Relaxed structures from a DFT study of the aqueous oxidation of the Si-H bond of Si(SiH3)(PH2)(OH)-H (a cluster model of silicon with phosphorus) by peracetic acid; 3 further explicit waters

They can include metastable forms and fragments. Learned potentials proposed many of the starting structures.

The reactants' complex (2 C, 17 H, 7 O, 1 P and 2 Si atoms, singlet), relaxed in B3LYP-D4 in a continuum of water:
29
pbc="F F F"
O 0.322 -2.014 0.731
Si 1.866 -1.405 0.566
Si 1.98 0.188 -1.156
P 2.406 -0.513 2.578
H 2.828 -2.516 0.324
O -1.439 -1.235 2.521
O -0.994 0.118 2.649
C -1.352 0.908 1.611
C -0.826 2.296 1.796
O -1.984 0.499 0.658
O -1.329 -0.514 -3.218
O -1.913 1.77 -1.811
O -1.153 -2.503 -1.374
H -1.195 -1.777 -2.052
H 1.663 -0.379 -2.494
H 3.359 0.745 -1.199
H 1.031 1.296 -0.872
H 1.969 0.804 2.281
H 3.757 -0.285 2.195
H -0.766 -1.612 1.87
H 0.018 2.424 1.1
H -0.481 2.473 2.822
H -1.613 3.012 1.52
H -1.513 0.337 -2.745
H -0.463 -0.387 -3.633
H -1.144 2.359 -1.809
H -1.952 1.409 -0.898
H -0.216 -2.204 -0.1
H -0.868 -3.292 -1.861

The products' complex (2 C, 17 H, 7 O, 1 P and 2 Si atoms, singlet), relaxed in B3LYP-D4 in a continuum of water:
29
pbc="F F F"
O -0.324 -0.896 2.034
Si -0.068 -1.699 0.616
Si 0.955 -3.74 1.143
P -2.036 -1.861 -0.503
H 0.609 -0.088 -0.867
O 0.977 -0.858 -0.364
O -0.074 1.143 -1.832
C -1.219 1.596 -1.856
C -2.009 1.761 -3.12
O -1.869 1.956 -0.768
O -0.626 1.744 1.531
O 1.898 2.592 1.411
O 3.231 0.309 0.724
H -0.5 0.077 1.953
H 2.277 -3.533 1.794
H 0.089 -4.518 2.068
H 1.157 -4.538 -0.096
H -1.56 -2.822 -1.437
H -2.587 -2.824 0.386
H 2.431 1.791 1.167
H -2.74 0.935 -3.17
H -2.572 2.704 -3.109
H -1.35 1.708 -3.994
H 0.309 2.103 1.493
H -1.326 1.838 0.079
H -1.097 2.288 2.181
H 2.047 3.224 0.692
H 2.472 -0.193 0.344
H 3.505 -0.199 1.503

An intermediate (2 C, 17 H, 7 O, 1 P and 2 Si atoms, singlet), relaxed in B3LYP-D4 in a continuum of water:
29
pbc="F F F"
O -0.494 0.101 1.631
Si 0.308 -1.242 0.915
Si -0.929 -3.126 0.234
P 0.891 -2.288 3.009
H 1.756 -1.127 0.568
O 0.167 -0.328 -0.735
O -1.181 -0.214 -1.237
C -1.553 1.017 -1.585
C -2.912 1.012 -2.216
O -0.866 2.018 -1.429
O 0.395 2.365 0.843
O 2.863 2.13 0.351
O 2.319 0.855 -1.958
H -0.639 0.007 2.585
H -1.563 -3.071 -1.111
H -0.021 -4.309 0.245
H -2.007 -3.408 1.225
H 1.512 -1.151 3.599
H -0.334 -2.129 3.72
H 2.8 1.629 -0.509
H -3.524 1.791 -1.739
H -2.792 1.275 -3.279
H -3.401 0.034 -2.134
H 0.06 1.489 1.262
H -0.008 2.325 -0.076
H 1.427 2.276 0.705
H 3.306 1.529 0.971
H 2.911 0.138 -2.233
H 1.507 0.403 -1.624
